Relaxed structures from a DFT study of an adlayer of dmpd on Ru(10-15)

They can include metastable forms and reference structures, such as a clean host or a free molecule. Learned potentials proposed many of the starting structures, and made any amorphous part.

A slab (C14H22Ru100), relaxed in rev-vdW-DF2 with the first 50 atoms held:
136
Lattice="14.2115 0 0 -6.4626 11.9131 0 0 0 25" pbc="T T F"
Ru 7.378 0.919 6
Ru 6.086 3.301 6
Ru 4.793 5.684 6
Ru 3.501 8.067 6
Ru 2.208 10.449 6
Ru 0.273 0.148 6.134
Ru -1.02 2.53 6.134
Ru -2.312 4.913 6.134
Ru -3.605 7.296 6.134
Ru -4.897 9.678 6.134
Ru 4.793 1.058 6.803
Ru 3.501 3.441 6.803
Ru 2.208 5.824 6.803
Ru 0.916 8.206 6.803
Ru -0.377 10.589 6.803
Ru 11.899 0.287 6.937
Ru 10.607 2.67 6.937
Ru 9.314 5.053 6.937
Ru 8.022 7.435 6.937
Ru 6.729 9.818 6.937
Ru 2.208 1.198 7.607
Ru 0.916 3.581 7.607
Ru -0.377 5.963 7.607
Ru -1.669 8.346 7.607
Ru -2.962 10.729 7.607
Ru 9.314 0.427 7.741
Ru 8.022 2.81 7.741
Ru 6.729 5.192 7.741
Ru 5.437 7.575 7.741
Ru 4.144 9.957 7.741
Ru -0.377 1.338 8.411
Ru -1.669 3.72 8.411
Ru -2.962 6.103 8.411
Ru -4.254 8.485 8.411
Ru -5.547 10.868 8.411
Ru 6.729 0.567 8.544
Ru 5.437 2.949 8.544
Ru 4.144 5.332 8.544
Ru 2.852 7.714 8.544
Ru 1.559 10.097 8.544
Ru 11.25 1.477 9.214
Ru 9.957 3.86 9.214
Ru 8.665 6.242 9.214
Ru 7.372 8.625 9.214
Ru 6.08 11.008 9.214
Ru 4.144 0.706 9.348
Ru 2.852 3.089 9.348
Ru 1.559 5.471 9.348
Ru 0.267 7.854 9.348
Ru -1.026 10.237 9.348
Ru 8.674 1.616 10.022
Ru 7.38 4.002 10.02
Ru 6.079 6.389 10.017
Ru 4.791 8.773 10.014
Ru 3.506 11.153 10.018
Ru 1.567 0.85 10.119
Ru 0.27 3.234 10.112
Ru -1.016 5.619 10.118
Ru -2.316 7.999 10.12
Ru -3.609 10.376 10.119
Ru 6.077 1.764 10.773
Ru 4.789 4.137 10.772
Ru 3.491 6.521 10.795
Ru 2.201 8.905 10.795
Ru 0.905 11.287 10.795
Ru 11.88 3.358 10.943
Ru 10.599 5.734 10.934
Ru 9.302 8.13 10.928
Ru 13.17 0.981 10.95
Ru 8.008 10.499 10.958
Ru 3.481 1.897 11.628
Ru 2.173 4.271 11.62
Ru -1.704 11.406 11.617
Ru 9.284 3.499 11.729
Ru 7.984 5.874 11.707
Ru 0.895 6.648 11.655
Ru 6.699 8.255 11.72
Ru -0.406 9.04 11.657
Ru 5.421 10.646 11.741
Ru 10.578 1.117 11.752
Ru 0.878 2.034 12.327
Ru -0.424 4.405 12.337
Ru -1.69 6.798 12.324
Ru -2.979 9.174 12.326
Ru -4.282 11.578 12.325
Ru 7.984 1.244 12.464
Ru 6.706 3.638 12.457
Ru 5.392 6.014 12.466
Ru 4.085 8.378 12.477
Ru 2.787 10.772 12.477
Ru 12.588 2.212 13.09
Ru 11.319 4.601 13.124
Ru 9.994 6.952 13.137
Ru 8.7 9.373 13.149
Ru 7.441 11.774 13.097
Ru 1.6 8.58 13.231
Ru 5.458 1.403 13.292
Ru 4.161 3.814 13.296
Ru 2.881 6.205 13.259
Ru 0.306 10.936 13.262
C 10.287 5.685 14.992
H 8.037 6.858 15.021
H 6.193 8.234 15.036
C 8.812 7.633 15.075
C 5.69 0.259 15.151
C 3.289 4.544 15.164
H 9.404 5.058 15.166
C 8.233 8.955 15.233
C -5.253 10.188 15.182
C 4.715 2.527 15.307
H 7.617 3.039 15.32
H 2.393 3.933 15.316
C 10.152 7.117 15.258
C 5.897 1.682 15.38
H 3.763 1.991 15.401
C 4.605 3.975 15.4
H 6.653 4.755 15.387
H 11.228 5.237 15.374
H -2.77 8.871 15.432
H 6.319 9.971 15.375
H -4.184 10.255 15.384
H -1.755 11.732 15.357
H 3.153 5.594 15.501
H -5.805 11.09 15.487
H 0.065 11.514 15.474
H 8.004 1.348 15.634
C 6.766 8.99 15.597
H -1.974 7.323 15.733
C 7.264 2.138 15.835
H 5.393 5.938 15.755
C 5.696 4.891 15.905
C -2.914 7.877 15.877
H 6.644 8.789 16.677
H 7.261 2.338 16.922
H 5.862 4.732 16.986
H -3.081 8.004 16.961

A slab (C21H33Ru100), relaxed in rev-vdW-DF2 with the first 50 atoms held:
154
Lattice="14.2115 0 0 -6.4626 11.9131 0 0 0 25" pbc="T T F"
Ru 7.378 0.919 6
Ru 6.086 3.301 6
Ru 4.793 5.684 6
Ru 3.501 8.067 6
Ru 2.208 10.449 6
Ru 0.273 0.148 6.134
Ru -1.02 2.53 6.134
Ru -2.312 4.913 6.134
Ru -3.605 7.296 6.134
Ru -4.897 9.678 6.134
Ru 4.793 1.058 6.803
Ru 3.501 3.441 6.803
Ru 2.208 5.824 6.803
Ru 0.916 8.206 6.803
Ru -0.377 10.589 6.803
Ru 11.899 0.287 6.937
Ru 10.607 2.67 6.937
Ru 9.314 5.053 6.937
Ru 8.022 7.435 6.937
Ru 6.729 9.818 6.937
Ru 2.208 1.198 7.607
Ru 0.916 3.581 7.607
Ru -0.377 5.963 7.607
Ru -1.669 8.346 7.607
Ru -2.962 10.729 7.607
Ru 9.314 0.427 7.741
Ru 8.022 2.81 7.741
Ru 6.729 5.192 7.741
Ru 5.437 7.575 7.741
Ru 4.144 9.957 7.741
Ru -0.377 1.338 8.411
Ru -1.669 3.72 8.411
Ru -2.962 6.103 8.411
Ru -4.254 8.485 8.411
Ru -5.547 10.868 8.411
Ru 6.729 0.567 8.544
Ru 5.437 2.949 8.544
Ru 4.144 5.332 8.544
Ru 2.852 7.714 8.544
Ru 1.559 10.097 8.544
Ru 11.25 1.477 9.214
Ru 9.957 3.86 9.214
Ru 8.665 6.242 9.214
Ru 7.372 8.625 9.214
Ru 6.08 11.008 9.214
Ru 4.144 0.706 9.348
Ru 2.852 3.089 9.348
Ru 1.559 5.471 9.348
Ru 0.267 7.854 9.348
Ru -1.026 10.237 9.348
Ru 8.67 1.618 10.015
Ru 7.38 4.004 10.017
Ru 6.086 6.388 10.02
Ru 4.789 8.768 10.003
Ru 3.5 11.15 10.01
Ru 1.564 0.861 10.124
Ru 0.271 3.225 10.129
Ru -1.015 5.615 10.114
Ru -2.308 8 10.118
Ru -3.603 10.375 10.116
Ru 6.077 1.763 10.773
Ru 4.79 4.137 10.77
Ru 3.494 6.523 10.794
Ru 2.2 8.905 10.79
Ru 0.907 11.287 10.791
Ru 10.603 5.747 10.935
Ru 13.181 0.976 10.976
Ru 11.891 3.355 10.956
Ru 9.292 8.13 10.951
Ru 8.001 10.508 10.954
Ru 3.486 1.891 11.637
Ru 2.176 4.266 11.618
Ru -1.696 11.415 11.614
Ru 10.587 1.114 11.715
Ru 9.295 3.511 11.707
Ru 8.01 5.881 11.718
Ru 0.902 6.651 11.65
Ru 6.703 8.251 11.72
Ru -0.397 9.042 11.651
Ru 5.409 10.647 11.709
Ru 0.875 2.066 12.341
Ru -0.404 4.407 12.332
Ru -1.695 6.798 12.321
Ru -2.964 9.13 12.322
Ru -4.272 11.548 12.334
Ru 7.987 1.241 12.46
Ru 6.712 3.643 12.452
Ru 5.399 6.018 12.46
Ru 4.086 8.37 12.473
Ru 2.78 10.775 12.469
Ru 11.339 4.625 13.129
Ru 10.028 6.982 13.144
Ru 12.534 2.217 13.166
Ru 1.604 8.579 13.226
Ru 8.731 9.405 13.153
Ru 7.391 11.734 13.204
Ru 5.492 1.419 13.302
Ru 4.175 3.814 13.298
Ru 2.878 6.202 13.258
Ru 0.307 10.944 13.259
H -3.6 11.436 14.224
C -4.532 10.847 14.538
H 10.251 1.766 14.55
H 4.864 9.232 14.701
H 2.12 1.679 14.791
H 6.974 8.106 14.768
C 11.276 1.941 14.903
C 7.564 9.021 14.903
H 9.59 3.954 14.953
C 10.617 4.315 15.092
C 6.749 10.227 15.059
C -5.531 11.821 15.06
C 5.744 0.309 15.174
C 3.406 4.626 15.178
H 6.789 4.782 15.232
H 8.591 6.057 15.202
C 9.567 6.559 15.183
H -4.097 10.118 15.247
H 4.68 10.943 15.153
C 4.824 2.6 15.319
H 7.721 3.064 15.32
C 11.619 3.284 15.282
C 10.75 5.742 15.271
C 5.281 10.04 15.329
C 5.989 1.732 15.375
H 2.517 4.036 15.424
C 4.731 4.051 15.365
C 7.353 11.462 15.408
H -1.7 11.803 15.428
H 11.665 1.128 15.518
H 3.877 2.084 15.488
H 3.306 5.691 15.479
H -1.29 6.024 15.48
H 0.116 11.553 15.478
C 1.484 1.214 15.565
H 8.09 1.36 15.613
H 5.573 6.018 15.57
H -2.264 7.488 15.658
H 8.3 8.906 15.709
H 0.697 1.93 15.822
C 7.364 2.16 15.825
H -0.591 4.044 15.823
C 5.855 4.973 15.776
H 9.597 7.485 15.762
H 13.221 0.288 15.945
C -2.238 6.41 15.87
C -1.432 3.475 16.242
H 5.149 9.718 16.381
H 2.107 1.04 16.464
H -1.052 2.493 16.551
H 7.37 2.349 16.915
H 6.059 4.878 16.858
H -2.243 6.279 16.968
H -1.774 3.997 17.149

A slab (C21H33Ru100), relaxed in rev-vdW-DF2 with the first 50 atoms held:
154
Lattice="14.2115 0 0 -6.4626 11.9131 0 0 0 25" pbc="T T F"
Ru 7.378 0.919 6
Ru 6.086 3.301 6
Ru 4.793 5.684 6
Ru 3.501 8.067 6
Ru 2.208 10.449 6
Ru 0.273 0.148 6.134
Ru -1.02 2.53 6.134
Ru -2.312 4.913 6.134
Ru -3.605 7.296 6.134
Ru -4.897 9.678 6.134
Ru 4.793 1.058 6.803
Ru 3.501 3.441 6.803
Ru 2.208 5.824 6.803
Ru 0.916 8.206 6.803
Ru -0.377 10.589 6.803
Ru 11.899 0.287 6.937
Ru 10.607 2.67 6.937
Ru 9.314 5.053 6.937
Ru 8.022 7.435 6.937
Ru 6.729 9.818 6.937
Ru 2.208 1.198 7.607
Ru 0.916 3.581 7.607
Ru -0.377 5.963 7.607
Ru -1.669 8.346 7.607
Ru -2.962 10.729 7.607
Ru 9.314 0.427 7.741
Ru 8.022 2.81 7.741
Ru 6.729 5.192 7.741
Ru 5.437 7.575 7.741
Ru 4.144 9.957 7.741
Ru -0.377 1.338 8.411
Ru -1.669 3.72 8.411
Ru -2.962 6.103 8.411
Ru -4.254 8.485 8.411
Ru -5.547 10.868 8.411
Ru 6.729 0.567 8.544
Ru 5.437 2.949 8.544
Ru 4.144 5.332 8.544
Ru 2.852 7.714 8.544
Ru 1.559 10.097 8.544
Ru 11.25 1.477 9.214
Ru 9.957 3.86 9.214
Ru 8.665 6.242 9.214
Ru 7.372 8.625 9.214
Ru 6.08 11.008 9.214
Ru 4.144 0.706 9.348
Ru 2.852 3.089 9.348
Ru 1.559 5.471 9.348
Ru 0.267 7.854 9.348
Ru -1.026 10.237 9.348
Ru 8.672 1.617 10.016
Ru 7.38 4.004 10.017
Ru 6.085 6.387 10.017
Ru 4.791 8.766 10.002
Ru 3.5 11.151 10.01
Ru 1.558 0.858 10.112
Ru 0.272 3.228 10.131
Ru -1.015 5.616 10.113
Ru -2.307 7.999 10.119
Ru -3.609 10.384 10.121
Ru 6.076 1.762 10.773
Ru 4.789 4.135 10.77
Ru 3.495 6.523 10.793
Ru 2.202 8.904 10.789
Ru 0.906 11.287 10.792
Ru 10.604 5.749 10.935
Ru 9.298 8.125 10.947
Ru 8.015 10.525 10.941
Ru 13.183 0.981 10.972
Ru 11.892 3.357 10.957
Ru 3.481 1.881 11.642
Ru 2.178 4.265 11.618
Ru -1.701 11.414 11.62
Ru 10.59 1.115 11.716
Ru 9.296 3.51 11.708
Ru 8.012 5.881 11.72
Ru 0.904 6.652 11.652
Ru 6.713 8.257 11.727
Ru -0.396 9.043 11.65
Ru 5.415 10.647 11.713
Ru 0.876 2.066 12.341
Ru -0.401 4.408 12.331
Ru -1.689 6.796 12.322
Ru -2.967 9.13 12.322
Ru -4.29 11.523 12.378
Ru 7.992 1.242 12.458
Ru 6.713 3.642 12.45
Ru 5.403 6.022 12.455
Ru 4.09 8.371 12.47
Ru 2.784 10.775 12.468
Ru 11.344 4.628 13.129
Ru 10.034 6.978 13.145
Ru 8.688 9.361 13.124
Ru 12.544 2.227 13.165
Ru 1.61 8.581 13.226
Ru 7.366 11.722 13.194
Ru 5.496 1.423 13.305
Ru 4.179 3.815 13.297
Ru 2.882 6.203 13.257
Ru 0.31 10.944 13.26
C -4.404 11.016 14.529
H 10.303 1.793 14.605
H 2.169 1.79 14.736
H 6.828 8.202 14.745
H 4.832 9.43 14.746
H -3.372 11.374 14.666
C 11.33 1.992 14.936
C 7.495 9.065 14.871
H -4.416 9.962 14.892
H 9.611 3.98 14.976
C 6.772 10.335 15.032
C 1.022 -0.001 15.05
C 10.633 4.359 15.101
C 5.815 0.333 15.18
H 7.756 3.112 15.246
C 3.426 4.63 15.181
H 6.806 4.815 15.208
H 8.577 6.069 15.201
C 9.545 6.584 15.185
H 4.736 11.145 15.188
C 4.864 2.613 15.32
C 11.653 3.349 15.291
C 10.743 5.79 15.269
C 6.042 1.762 15.36
H 2.541 4.039 15.44
C 4.756 4.065 15.357
C 5.302 10.22 15.357
C 7.441 11.543 15.392
C 1.508 1.35 15.503
H 3.928 2.086 15.513
H 3.323 5.697 15.478
H -1.302 6.118 15.468
H 0.208 11.596 15.468
H -1.609 11.815 15.483
H 11.74 1.204 15.568
H 8.152 1.419 15.562
H 5.582 6.039 15.55
H -2.306 7.561 15.65
H 0.687 2.052 15.678
H 8.218 8.878 15.676
C 7.42 2.213 15.775
H -0.562 4.148 15.794
C 5.875 4.998 15.757
H 9.56 7.51 15.765
H 13.327 0.387 15.924
C -2.256 6.484 15.862
C -1.389 3.573 16.232
H 2.086 1.243 16.441
H 5.188 9.915 16.415
H -0.99 2.603 16.555
H 6.086 4.908 16.839
H 7.447 2.422 16.861
H -2.254 6.354 16.96
H -1.727 4.104 17.135

A slab (C21H33Ru100), relaxed in rev-vdW-DF2 with the first 50 atoms held:
154
Lattice="14.2115 0 0 -6.4626 11.9131 0 0 0 25" pbc="T T F"
Ru 7.378 0.919 6
Ru 6.086 3.301 6
Ru 4.793 5.684 6
Ru 3.501 8.067 6
Ru 2.208 10.449 6
Ru 0.273 0.148 6.134
Ru -1.02 2.53 6.134
Ru -2.312 4.913 6.134
Ru -3.605 7.296 6.134
Ru -4.897 9.678 6.134
Ru 4.793 1.058 6.803
Ru 3.501 3.441 6.803
Ru 2.208 5.824 6.803
Ru 0.916 8.206 6.803
Ru -0.377 10.589 6.803
Ru 11.899 0.287 6.937
Ru 10.607 2.67 6.937
Ru 9.314 5.053 6.937
Ru 8.022 7.435 6.937
Ru 6.729 9.818 6.937
Ru 2.208 1.198 7.607
Ru 0.916 3.581 7.607
Ru -0.377 5.963 7.607
Ru -1.669 8.346 7.607
Ru -2.962 10.729 7.607
Ru 9.314 0.427 7.741
Ru 8.022 2.81 7.741
Ru 6.729 5.192 7.741
Ru 5.437 7.575 7.741
Ru 4.144 9.957 7.741
Ru -0.377 1.338 8.411
Ru -1.669 3.72 8.411
Ru -2.962 6.103 8.411
Ru -4.254 8.485 8.411
Ru -5.547 10.868 8.411
Ru 6.729 0.567 8.544
Ru 5.437 2.949 8.544
Ru 4.144 5.332 8.544
Ru 2.852 7.714 8.544
Ru 1.559 10.097 8.544
Ru 11.25 1.477 9.214
Ru 9.957 3.86 9.214
Ru 8.665 6.242 9.214
Ru 7.372 8.625 9.214
Ru 6.08 11.008 9.214
Ru 4.144 0.706 9.348
Ru 2.852 3.089 9.348
Ru 1.559 5.471 9.348
Ru 0.267 7.854 9.348
Ru -1.026 10.237 9.348
Ru 8.673 1.619 10.01
Ru 7.377 3.999 10.016
Ru 6.089 6.388 10.02
Ru 4.786 8.768 10.01
Ru 3.5 11.15 10.009
Ru 1.561 0.861 10.122
Ru 0.277 3.227 10.132
Ru -1.02 5.612 10.113
Ru -2.31 8.002 10.119
Ru -3.598 10.375 10.117
Ru 6.08 1.755 10.792
Ru 4.784 4.143 10.775
Ru 3.502 6.517 10.772
Ru 2.2 8.898 10.79
Ru 0.909 11.287 10.788
Ru 10.599 5.747 10.938
Ru 13.181 0.981 10.978
Ru 11.891 3.359 10.96
Ru 9.292 8.131 10.953
Ru 8.002 10.509 10.951
Ru 3.481 1.88 11.617
Ru 2.19 4.281 11.633
Ru 0.886 6.644 11.615
Ru -0.398 9.031 11.65
Ru 10.592 1.118 11.712
Ru 9.298 3.511 11.707
Ru 8.006 5.882 11.717
Ru 6.699 8.249 11.72
Ru 5.406 10.645 11.712
Ru -1.688 11.427 11.651
Ru 0.88 2.07 12.34
Ru -0.403 4.404 12.329
Ru -1.7 6.796 12.322
Ru -2.965 9.131 12.325
Ru -4.271 11.544 12.338
Ru 7.965 1.237 12.472
Ru 6.706 3.632 12.455
Ru 5.422 6.013 12.458
Ru 4.084 8.372 12.474
Ru 2.784 10.76 12.466
Ru 11.336 4.628 13.132
Ru 10.014 6.982 13.144
Ru 12.531 2.222 13.167
Ru 1.594 8.58 13.242
Ru 8.723 9.414 13.151
Ru 0.311 10.961 13.225
Ru 7.395 11.74 13.199
Ru 5.524 1.404 13.27
Ru 4.182 3.784 13.302
Ru 2.859 6.203 13.318
H -3.564 11.425 14.262
C -4.522 10.875 14.542
H 10.254 1.764 14.584
H 2.149 1.716 14.747
H 6.87 8.208 14.712
H 4.8 9.43 14.664
C 11.281 1.973 14.913
H 9.541 3.929 14.919
C 7.497 9.096 14.87
C 6.725 10.337 15.024
C 4.773 2.635 15.143
C 10.554 4.326 15.076
H 0.97 5.788 15.115
H 8.472 5.988 15.095
C 9.425 6.528 15.144
H 4.691 11.139 15.124
C -5.505 11.864 15.059
H 6.151 5.741 15.174
C 1.773 6.531 15.172
H -4.143 10.103 15.235
C 11.586 3.331 15.276
C 3.45 4.718 15.31
C 10.633 5.758 15.266
C 5.252 10.212 15.3
H 5.754 2.166 15.389
H 2.587 4.041 15.369
C 4.747 4.08 15.351
H 6.89 4.146 15.385
C 7.374 11.54 15.408
H 11.695 1.189 15.547
C 1.517 1.266 15.533
H 3.93 2.049 15.514
H -1.43 6.139 15.537
C 3.121 6.127 15.483
H 1.434 7.508 15.554
C 6.039 4.777 15.692
H 9.388 7.444 15.737
H -2.479 7.546 15.744
H 8.203 8.939 15.698
H 0.731 1.987 15.783
H -0.672 4.201 15.828
H 4.997 7.223 15.836
H 13.264 0.384 15.943
C -2.404 6.463 15.919
C -1.466 3.559 16.23
C 3.991 7.095 16.249
H 3.513 8.084 16.263
H 2.146 1.107 16.43
H 5.106 9.898 16.351
H -1.012 2.595 16.491
H 6.119 4.957 16.78
H -2.424 6.291 17.011
H -1.829 4.017 17.163
H 4.096 6.753 17.294

A slab (C21H33Ru100), relaxed in rev-vdW-DF2 with the first 50 atoms held:
154
Lattice="14.2115 0 0 -6.4626 11.9131 0 0 0 25" pbc="T T F"
Ru 7.378 0.919 6
Ru 6.086 3.301 6
Ru 4.793 5.684 6
Ru 3.501 8.067 6
Ru 2.208 10.449 6
Ru 0.273 0.148 6.134
Ru -1.02 2.53 6.134
Ru -2.312 4.913 6.134
Ru -3.605 7.296 6.134
Ru -4.897 9.678 6.134
Ru 4.793 1.058 6.803
Ru 3.501 3.441 6.803
Ru 2.208 5.824 6.803
Ru 0.916 8.206 6.803
Ru -0.377 10.589 6.803
Ru 11.899 0.287 6.937
Ru 10.607 2.67 6.937
Ru 9.314 5.053 6.937
Ru 8.022 7.435 6.937
Ru 6.729 9.818 6.937
Ru 2.208 1.198 7.607
Ru 0.916 3.581 7.607
Ru -0.377 5.963 7.607
Ru -1.669 8.346 7.607
Ru -2.962 10.729 7.607
Ru 9.314 0.427 7.741
Ru 8.022 2.81 7.741
Ru 6.729 5.192 7.741
Ru 5.437 7.575 7.741
Ru 4.144 9.957 7.741
Ru -0.377 1.338 8.411
Ru -1.669 3.72 8.411
Ru -2.962 6.103 8.411
Ru -4.254 8.485 8.411
Ru -5.547 10.868 8.411
Ru 6.729 0.567 8.544
Ru 5.437 2.949 8.544
Ru 4.144 5.332 8.544
Ru 2.852 7.714 8.544
Ru 1.559 10.097 8.544
Ru 11.25 1.477 9.214
Ru 9.957 3.86 9.214
Ru 8.665 6.242 9.214
Ru 7.372 8.625 9.214
Ru 6.08 11.008 9.214
Ru 4.144 0.706 9.348
Ru 2.852 3.089 9.348
Ru 1.559 5.471 9.348
Ru 0.267 7.854 9.348
Ru -1.026 10.237 9.348
Ru 8.698 1.615 10.042
Ru 7.379 3.999 10.022
Ru 6.08 6.389 10.017
Ru 4.79 8.762 10.011
Ru 3.498 11.159 10.019
Ru 1.571 0.851 10.122
Ru 0.267 3.236 10.11
Ru -1.022 5.611 10.115
Ru -2.314 8 10.12
Ru -3.605 10.375 10.117
Ru 6.076 1.769 10.784
Ru 4.792 4.141 10.772
Ru 3.495 6.515 10.795
Ru 2.191 8.892 10.782
Ru 0.896 11.29 10.783
Ru 11.882 3.354 10.944
Ru 10.596 5.736 10.935
Ru 9.292 8.137 10.947
Ru 13.176 0.982 10.967
Ru 8.007 10.507 10.97
Ru 3.498 1.893 11.615
Ru 2.174 4.273 11.609
Ru 0.88 6.643 11.645
Ru -0.412 9.041 11.644
Ru -1.699 11.41 11.622
Ru 9.281 3.514 11.724
Ru 7.978 5.872 11.711
Ru 6.717 8.239 11.712
Ru 5.434 10.621 11.725
Ru 10.552 1.119 11.883
Ru 0.937 2.064 12.319
Ru -0.416 4.399 12.339
Ru -1.691 6.796 12.317
Ru -2.975 9.176 12.32
Ru -4.276 11.585 12.324
Ru 7.938 1.261 12.473
Ru 6.695 3.637 12.467
Ru 5.391 6.016 12.467
Ru 4.071 8.337 12.498
Ru 2.779 10.747 12.536
Ru 12.621 2.247 13.146
Ru 11.328 4.621 13.115
Ru 10.005 6.953 13.141
Ru 7.525 11.823 13.131
Ru 1.535 8.535 13.229
Ru 8.729 9.399 13.191
Ru 5.442 1.407 13.321
Ru 4.133 3.822 13.296
Ru 2.844 6.198 13.258
Ru 0.262 10.935 13.256
H 5.629 10.664 13.61
C 4.533 10.306 13.815
C 10.41 0.854 14.121
H 9.494 1.427 14.38
H 4.622 9.355 14.394
C 3.676 11.315 14.408
C 11.544 1.54 14.841
C 12.869 0.958 14.941
C 10.398 5.689 14.981
H 6.476 11.753 14.956
C 3.157 4.642 15.095
H 8.195 6.887 15.147
C 8.985 7.649 15.124
C 5.504 0.345 15.232
H 2.252 4.041 15.238
H 9.511 5.098 15.238
C 10.324 7.124 15.235
C -4.98 10.176 15.208
C 4.546 2.623 15.312
H 11.353 5.228 15.312
H -2.501 8.819 15.308
C 8.46 8.983 15.329
H -3.893 10.171 15.284
C 5.711 1.764 15.441
H 3.583 2.099 15.359
H 7.454 3.087 15.415
C 4.458 4.068 15.405
H 3.016 5.7 15.425
H 6.398 8.32 15.365
H -1.962 11.836 15.36
H 6.516 4.821 15.492
H 10.26 3.096 15.639
H -1.784 7.245 15.649
H -5.433 11.107 15.562
H -0.163 11.582 15.593
H -0.688 1.393 15.705
H 5.253 6.033 15.716
C 3.028 10.97 15.73
C -2.691 7.852 15.795
H 2.78 9.897 15.785
H 7.773 1.436 15.945
C 11.119 2.485 15.946
C 5.53 4.991 15.938
C 7.062 9.017 15.902
H 6.621 10.022 15.866
H 2.102 11.537 15.894
C 7.035 2.246 15.984
H 11.938 3.146 16.264
H 3.718 11.207 16.564
H 10.804 1.893 16.827
H -2.822 8.031 16.877
H 6.931 2.558 17.039
H 5.621 4.886 17.035
H 7.091 8.704 16.962

A slab (C28H44Ru100), relaxed in rev-vdW-DF2 with the first 50 atoms held:
172
Lattice="14.2115 0 0 -6.4626 11.9131 0 0 0 25" pbc="T T F"
Ru 7.378 0.919 6
Ru 6.086 3.301 6
Ru 4.793 5.684 6
Ru 3.501 8.067 6
Ru 2.208 10.449 6
Ru 0.273 0.148 6.134
Ru -1.02 2.53 6.134
Ru -2.312 4.913 6.134
Ru -3.605 7.296 6.134
Ru -4.897 9.678 6.134
Ru 4.793 1.058 6.803
Ru 3.501 3.441 6.803
Ru 2.208 5.824 6.803
Ru 0.916 8.206 6.803
Ru -0.377 10.589 6.803
Ru 11.899 0.287 6.937
Ru 10.607 2.67 6.937
Ru 9.314 5.053 6.937
Ru 8.022 7.435 6.937
Ru 6.729 9.818 6.937
Ru 2.208 1.198 7.607
Ru 0.916 3.581 7.607
Ru -0.377 5.963 7.607
Ru -1.669 8.346 7.607
Ru -2.962 10.729 7.607
Ru 9.314 0.427 7.741
Ru 8.022 2.81 7.741
Ru 6.729 5.192 7.741
Ru 5.437 7.575 7.741
Ru 4.144 9.957 7.741
Ru -0.377 1.338 8.411
Ru -1.669 3.72 8.411
Ru -2.962 6.103 8.411
Ru -4.254 8.485 8.411
Ru -5.547 10.868 8.411
Ru 6.729 0.567 8.544
Ru 5.437 2.949 8.544
Ru 4.144 5.332 8.544
Ru 2.852 7.714 8.544
Ru 1.559 10.097 8.544
Ru 11.25 1.477 9.214
Ru 9.957 3.86 9.214
Ru 8.665 6.242 9.214
Ru 7.372 8.625 9.214
Ru 6.08 11.008 9.214
Ru 4.144 0.706 9.348
Ru 2.852 3.089 9.348
Ru 1.559 5.471 9.348
Ru 0.267 7.854 9.348
Ru -1.026 10.237 9.348
Ru 8.671 1.617 10.017
Ru 7.377 4.002 10.016
Ru 6.092 6.389 10.022
Ru 4.789 8.763 10.007
Ru 3.498 11.151 10.015
Ru 1.564 0.863 10.121
Ru 0.279 3.227 10.132
Ru -1.022 5.614 10.113
Ru -2.308 7.999 10.121
Ru -3.601 10.374 10.118
Ru 6.076 1.748 10.778
Ru 4.783 4.149 10.776
Ru 3.501 6.515 10.775
Ru 2.203 8.904 10.774
Ru 0.902 11.277 10.781
Ru 10.602 5.744 10.941
Ru 8.006 10.506 10.947
Ru 13.182 0.977 10.965
Ru 11.895 3.355 10.953
Ru 9.295 8.129 10.96
Ru 3.491 1.88 11.623
Ru 2.186 4.284 11.639
Ru 0.889 6.648 11.619
Ru -0.392 9.039 11.639
Ru -1.694 11.427 11.628
Ru 10.59 1.111 11.707
Ru 9.292 3.504 11.711
Ru 8.011 5.883 11.719
Ru 6.708 8.251 11.717
Ru 5.399 10.636 11.713
Ru 0.875 2.062 12.338
Ru -0.406 4.405 12.329
Ru -1.705 6.799 12.322
Ru -2.962 9.137 12.325
Ru -4.273 11.551 12.335
Ru 6.703 3.624 12.448
Ru 2.818 10.783 12.448
Ru 7.96 1.238 12.468
Ru 5.425 6.016 12.459
Ru 4.082 8.368 12.475
Ru 11.337 4.61 13.13
Ru 10.037 6.971 13.146
Ru 12.541 2.212 13.159
Ru 8.742 9.405 13.165
Ru 7.396 11.743 13.189
Ru 5.515 1.414 13.258
Ru 4.187 3.797 13.303
Ru 2.819 6.218 13.332
Ru 1.631 8.555 13.258
Ru 0.277 10.976 13.372
H -3.593 11.527 14.217
H 10.21 1.681 14.376
C -4.536 10.937 14.5
H 5.038 9.055 14.689
H 2.159 1.712 14.834
C 11.21 1.812 14.806
H 9.527 3.827 14.864
H 0.887 5.276 14.878
H 7.162 8.05 14.909
H -1.659 9.139 14.859
C 7.707 8.998 14.988
H 4.76 10.783 15.001
C -5.546 11.881 15.039
C 10.554 4.171 15.054
H 5.887 6.025 15.141
C 1.509 6.155 15.089
C 6.843 10.168 15.08
C 4.944 2.758 15.183
H 8.587 6 15.169
C 9.582 6.462 15.168
C 1.188 9.609 15.161
H -4.096 10.194 15.18
C 11.539 3.124 15.273
H 2.621 3.846 15.295
C 3.387 4.636 15.281
H 6.855 4.55 15.335
C 10.722 5.581 15.274
C 5.377 9.923 15.287
H 3.052 11.638 15.264
H 11.553 0.957 15.389
H 5.979 2.463 15.407
C 4.744 4.183 15.352
H 2.218 9.283 15.402
C 0.989 11.026 15.384
C 7.359 11.456 15.39
C 2.863 5.969 15.51
H 0.944 7.013 15.455
C -0.354 11.542 15.485
H 8.384 1.045 15.637
C 1.44 1.285 15.554
H 4.185 2.083 15.594
H -1.324 5.671 15.577
H 0.408 8.96 15.585
H 0.642 2.019 15.715
C 5.931 5.054 15.663
H -2.158 7.218 15.661
H 6.126 0.676 15.787
H 9.641 7.371 15.773
H 8.481 8.961 15.764
C -1.931 9.614 15.808
C 2.136 11.893 15.813
H 13.179 0.249 15.918
C -2.245 6.159 15.91
H -0.713 3.808 16.042
H 4.529 7.243 16.159
C -1.437 10.806 16.175
C -1.603 3.241 16.344
H -2.666 9.107 16.438
H 5.192 9.678 16.351
H 1.971 1.131 16.514
C 3.524 6.933 16.466
H 12.942 2.238 16.641
H 2.912 7.836 16.586
H 6.011 5.248 16.749
H 2.333 11.752 16.894
H -2.307 6.072 17.011
H 4.175 0.576 17.239
H -2.017 3.732 17.239
C -1.91 11.473 17.444
H 3.61 6.459 17.46
H -2.712 10.898 17.928
H -1.08 11.59 18.16
